Relaxed surfaces of Ir2SnSTe2 (Pm)

Miller indices refer to the conventional cell with roughly a = 5.2 Å, b = 3.9 Å, c = 6.3 Å, beta = 90.3°. A slab's termination, or an adsorbate's site, needn't be the most stable one. Unless it was free, the lattice is the bulk crystal's, which may come from another functional.

A (010) slab (8 Ir, 4 S, 4 Sn and 8 Te atoms), relaxed in RPBE:
24
Lattice="6.3577 0 0 0.0343 10.4732 0 0 0 22.3773" pbc="T T F"
S 2.263 9.427 7.382
Ir 0.17 10.387 7.574
Sn 3.978 0.787 7.827
Te 1.065 6.659 8.917
Te 5.346 3.825 8.957
Te 0.779 1.556 9.397
Ir 3.02 8.314 9.405
Te 5.535 8.927 9.435
Ir 3.101 2.631 9.493
Sn 3.966 6.313 10.921
S 2.321 4.277 11.045
Ir 0.056 5.217 10.954
S 2.338 9.514 11.332
Ir 0.074 10.454 11.423
Sn 3.949 1.077 11.456
Te 5.518 3.69 12.942
Ir 3.118 7.868 12.885
Ir 3.003 3.078 12.972
Te 0.796 6.792 12.98
Te 5.363 9.062 13.421
Te 1.047 1.423 13.46
Sn 3.995 6.024 14.55
Ir 0.152 5.15 14.803
S 2.246 4.19 14.995

A (010) slab with C added as an adsorbate (1 C, 8 Ir, 4 S, 4 Sn and 8 Te atoms), relaxed in RPBE with the first 15 atoms held:
25
Lattice="6.3577 0 0 0.0343 10.4732 0 0 0 22.3773" pbc="T T F"
S 2.263 9.427 6.132
Ir 0.17 10.387 6.324
Sn 3.978 0.787 6.577
Te 5.346 3.825 7.707
Te 1.065 6.659 7.667
Te 0.779 1.556 8.147
Ir 3.101 2.631 8.243
Ir 3.02 8.314 8.155
Te 5.535 8.927 8.185
Ir 0.056 5.217 9.704
Sn 3.966 6.313 9.671
S 2.321 4.277 9.795
S 2.338 9.514 10.082
Sn 3.949 1.077 10.206
Ir 0.074 10.454 10.173
Te 0.894 6.769 11.698
Ir 3.195 7.869 11.67
Ir 2.848 3.061 11.755
Te 5.395 3.789 11.761
Te 0.845 1.493 12.201
Te 5.445 9.055 12.162
C 2.07 4.111 13.178
Ir 0.369 5.102 13.584
Sn 4.323 6.431 13.632
S 2.461 4.799 14.743

A (010) slab with C added as an adsorbate (1 C, 8 Ir, 4 S, 4 Sn and 8 Te atoms), relaxed in RPBE with the first 15 atoms held:
25
Lattice="6.3577 0 0 0.0343 10.4732 0 0 0 22.3773" pbc="T T F"
S 2.263 9.427 6.132
Ir 0.17 10.387 6.324
Sn 3.978 0.787 6.577
Te 5.346 3.825 7.707
Te 1.065 6.659 7.667
Te 0.779 1.556 8.147
Ir 3.101 2.631 8.243
Ir 3.02 8.314 8.155
Te 5.535 8.927 8.185
Ir 0.056 5.217 9.704
Sn 3.966 6.313 9.671
S 2.321 4.277 9.795
S 2.338 9.514 10.082
Sn 3.949 1.077 10.206
Ir 0.074 10.454 10.173
Ir 3.133 7.895 11.6
Ir 2.974 3.056 11.692
Te 5.5 3.643 11.723
Te 0.805 6.869 11.73
Te 1.045 1.395 12.215
Te 5.381 9.067 12.165
Sn 3.898 5.968 13.196
S 2.27 4.127 13.737
Ir 0.117 5.221 13.762
C 6.142 5.48 15.413

A (010) slab (8 Ir, 4 S, 4 Sn and 8 Te atoms), relaxed in RPBE with the first 15 atoms held:
24
Lattice="6.3577 0 0 0.0343 10.4732 0 0 0 22.3773" pbc="T T F"
S 2.263 9.427 6.132
Ir 0.17 10.387 6.324
Sn 3.978 0.787 6.577
Te 5.346 3.825 7.707
Te 1.065 6.659 7.667
Te 0.779 1.556 8.147
Ir 3.101 2.631 8.243
Ir 3.02 8.314 8.155
Te 5.535 8.927 8.185
Ir 0.056 5.217 9.704
Sn 3.966 6.313 9.671
S 2.321 4.277 9.795
S 2.338 9.514 10.082
Sn 3.949 1.077 10.206
Ir 0.074 10.454 10.173
Ir 2.978 3 11.583
Ir 3.113 7.884 11.63
Te 0.782 6.786 11.728
Te 5.431 3.763 11.76
Te 1.016 1.501 12.239
Te 5.368 9.053 12.161
Sn 3.885 6.08 13.369
Ir 0.069 5.275 13.641
S 1.984 5.195 14.797
